Relaxed structures: I-42d MgGeP2(110) on P-3m1 ZrSe2(0001)

2 cells of MgGeP2(110) on 7 of ZrSe2(0001), with [1-1-1] along [1-100]; the film is strained by +3.1% and −1.5% in the plane and −0.4% along its normal. The learned potential PET-MAD placed the film on the substrate, for up to three pairs of terminations. DFT then relaxed up to 6 Å on each side of the interface, with the rest of the substrate held and the rest of the film rigid, and the same atoms of each slab alone.

The interface (18 Ge, 18 Mg, 36 P, 56 Se and 28 Zr atoms), relaxed in r2SCAN+rVV10:
156
Lattice="0 6.5747 0 -13.2856 -3.2873 0 0 0 56" pbc="T T F"
Se -11.386 -2.192 7.439
Se -13.284 1.095 7.439
Se -9.488 1.095 7.439
Se -5.692 1.095 7.439
Se -1.896 1.095 7.439
Se -7.59 4.383 7.439
Se -3.795 4.383 7.439
Zr -11.393 -0.009 9.002
Zr -7.597 -0.009 9.002
Zr -3.801 -0.009 9.002
Zr -9.495 3.279 9.002
Zr -5.699 3.279 9.002
Zr -1.903 3.279 9.002
Zr -0.005 6.566 9.002
Se -9.491 -1.095 10.559
Se -5.695 -1.095 10.559
Se -11.389 2.193 10.559
Se -7.593 2.193 10.559
Se -3.797 2.193 10.559
Se -0.001 2.193 10.559
Se -1.899 5.48 10.559
Se -11.388 -2.192 13.578
Se -9.49 1.096 13.578
Se -5.694 1.096 13.578
Se -1.898 1.096 13.578
Se -7.592 4.383 13.578
Se -3.796 4.383 13.578
Se 0 4.383 13.578
Zr -11.388 0 15.145
Zr -7.592 0 15.145
Zr -3.796 0 15.145
Zr 0 0 15.145
Zr -9.49 3.287 15.145
Zr -5.694 3.287 15.145
Zr -1.898 3.287 15.145
Se -9.49 -1.096 16.713
Se -5.694 -1.096 16.713
Se -11.388 2.192 16.713
Se -7.592 2.192 16.713
Se -3.796 2.192 16.713
Se 0 2.192 16.713
Se -1.898 5.479 16.713
Se -11.388 -2.192 19.77
Se -9.49 1.096 19.77
Se -5.694 1.096 19.77
Se -1.898 1.096 19.77
Se -7.592 4.383 19.77
Se -3.796 4.383 19.77
Se 0 4.383 19.77
Zr -11.388 0 21.338
Zr -7.592 0 21.338
Zr -3.796 0 21.338
Zr 0 0 21.338
Zr -9.49 3.287 21.338
Zr -5.694 3.287 21.338
Zr -1.898 3.287 21.338
Se -9.49 -1.096 22.905
Se -5.694 -1.096 22.905
Se -11.388 2.192 22.905
Se -7.592 2.192 22.905
Se -3.796 2.192 22.905
Se 0 2.192 22.905
Se -1.898 5.479 22.905
Se -11.417 -2.221 25.923
Se -13.272 1.099 25.949
Se -9.528 1.075 25.882
Se -5.642 1.089 25.888
Se -7.591 4.396 25.858
Se -3.781 4.385 25.916
Se -1.895 1.108 25.96
Zr -7.582 0.021 27.426
Zr -9.468 3.274 27.427
Zr -5.724 3.303 27.421
Zr -11.371 -0.033 27.484
Zr -3.807 -0.014 27.5
Zr -0.012 -0.002 27.526
Zr -1.882 3.303 27.491
Se -9.453 -1.118 28.99
Se -5.716 -1.098 29.031
Se -7.596 2.195 28.961
Se -1.906 5.469 29.032
Se -13.277 -1.098 29.087
Se -11.341 2.165 29.104
Se -3.832 2.233 29.095
P -7.144 2.885 31.776
P -0.573 4.434 31.793
Mg -4.581 2.528 32.016
P -10.275 -1.464 32.075
P -3.583 0.124 32.075
Mg -11.35 0.941 32.096
Ge -8 -1.798 32.491
Ge -1.325 -0.225 32.537
P -6.888 -0.373 33.885
P -0.255 1.239 33.913
Ge -4.538 -0.627 34.046
Mg -7.917 1.943 34.026
Ge -11.188 -2.245 34.067
Mg -1.291 3.548 34.058
P -10.467 2.124 34.169
P -3.845 3.732 34.16
P -10.445 -1.155 35.987
P -3.817 0.47 35.977
Mg -7.886 -1.382 36.059
Mg -1.26 0.244 36.078
Ge -11.196 1.039 36.095
Ge -4.56 2.668 36.096
P -6.911 2.831 36.199
P -0.266 4.471 36.202
P -10.234 2.009 37.989
P -3.591 3.653 37.989
Mg -11.229 -2.236 38.121
Mg -4.586 -0.593 38.121
Ge -7.884 1.879 38.104
Ge -1.241 3.523 38.104
P -7.142 -0.316 38.228
P -0.499 1.327 38.228
P -7.143 2.97 40.018
P -0.5 4.614 40.018
Ge -7.885 -1.409 40.141
Ge -1.242 0.234 40.141
Mg -11.228 1.055 40.126
Mg -4.585 2.698 40.126
P -10.235 -1.276 40.255
P -3.592 0.367 40.255
P -6.913 -0.456 42.038
P -0.27 1.187 42.038
Ge -11.206 -2.23 42.153
Ge -4.563 -0.586 42.153
Mg -7.907 1.873 42.17
Mg -1.264 3.517 42.17
P -10.463 2.149 42.277
P -3.821 3.793 42.277
P -10.482 -1.154 44.096
P -3.839 0.49 44.096
Mg -7.902 -1.405 44.171
Mg -1.26 0.239 44.171
Ge -11.224 1.049 44.173
Ge -4.581 2.693 44.173
P -6.933 2.823 44.316
P -0.29 4.467 44.316
P -10.249 2.015 46.056
P -3.606 3.659 46.056
Ge -7.9 1.869 46.235
Ge -1.257 3.513 46.235
Mg -11.22 -2.237 46.321
Mg -4.577 -0.594 46.321
P -7.13 -0.324 46.377
P -0.487 1.32 46.377
Ge -8.319 -1.644 47.821
Ge -1.676 -0.001 47.821
Mg -11.402 0.793 47.934
Mg -4.759 2.437 47.934
P -7.325 2.881 48.252
P -0.683 4.525 48.252
P -10.361 -1.407 48.6
P -3.718 0.237 48.6

The strained slab of I-42d MgGeP2(110) alone (18 Ge, 18 Mg and 36 P atoms), relaxed in r2SCAN+rVV10:
72
Lattice="0 6.5747 0 -13.2856 -3.2873 0 0 0 30.24" pbc="T T F"
P -7.242 2.822 6.648
P -0.599 4.465 6.649
P -10.27 -1.492 7.031
P -3.628 0.152 7.031
Mg -11.452 0.803 7.31
Mg -4.809 2.446 7.31
Ge -7.995 -1.86 7.454
Ge -1.353 -0.217 7.454
P -6.911 -0.424 8.878
P -0.268 1.219 8.878
Ge -11.195 -2.26 9.02
Ge -4.553 -0.617 9.021
Mg -7.915 1.914 8.964
Mg -1.272 3.557 8.964
P -10.459 2.117 9.199
P -3.816 3.76 9.199
P -10.464 -1.17 10.959
P -3.821 0.473 10.959
Mg -7.902 -1.399 11.062
Mg -1.259 0.245 11.062
Ge -11.204 1.028 11.107
Ge -4.562 2.672 11.107
P -6.918 2.813 11.172
P -0.275 4.457 11.172
P -10.231 2.006 12.982
P -3.588 3.65 12.982
Mg -11.225 -2.239 13.114
Mg -4.582 -0.596 13.114
Ge -7.881 1.876 13.097
Ge -1.238 3.52 13.097
P -7.138 -0.319 13.221
P -0.496 1.325 13.221
P -7.139 2.967 15.01
P -0.496 4.611 15.01
Ge -7.881 -1.412 15.134
Ge -1.238 0.231 15.134
Mg -11.225 1.052 15.119
Mg -4.582 2.695 15.119
P -10.232 -1.279 15.248
P -3.589 0.364 15.248
P -6.909 -0.459 17.031
P -0.267 1.184 17.031
Ge -11.202 -2.233 17.145
Ge -4.559 -0.589 17.145
Mg -7.904 1.87 17.162
Mg -1.261 3.514 17.162
P -10.46 2.146 17.27
P -3.817 3.79 17.27
P -10.478 -1.157 19.089
P -3.835 0.487 19.089
Mg -7.899 -1.408 19.164
Mg -1.256 0.236 19.164
Ge -11.22 1.046 19.166
Ge -4.578 2.69 19.166
P -6.93 2.82 19.309
P -0.287 4.464 19.309
P -10.246 2.012 21.048
P -3.603 3.656 21.048
Ge -7.896 1.866 21.228
Ge -1.253 3.51 21.228
Mg -11.216 -2.24 21.314
Mg -4.573 -0.597 21.314
P -7.126 -0.327 21.37
P -0.483 1.317 21.37
Ge -8.315 -1.647 22.814
Ge -1.672 -0.004 22.814
Mg -11.398 0.79 22.927
Mg -4.756 2.434 22.927
P -7.322 2.878 23.245
P -0.679 4.522 23.245
P -10.357 -1.41 23.592
P -3.714 0.234 23.592
